Relaxed crystal structures

Y5CoB (P4/nmm), relaxed in r2SCAN:
{"group": "P4/nmm", "origin": 2, "cell": {"a": 3.53, "c": 28.844}, "sites": [["Y", "2c", 0.25, 0.25, 0.9204], ["Y", "2c", 0.25, 0.25, 0.1813], ["Y", "2c", 0.25, 0.25, 0.7278], ["Y", "2c", 0.25, 0.25, 0.3634], ["Y", "2c", 0.25, 0.25, 0.5455], ["Co", "2a", 0.75, 0.25, 0], ["B", "2c", 0.25, 0.25, 0.0324]]}
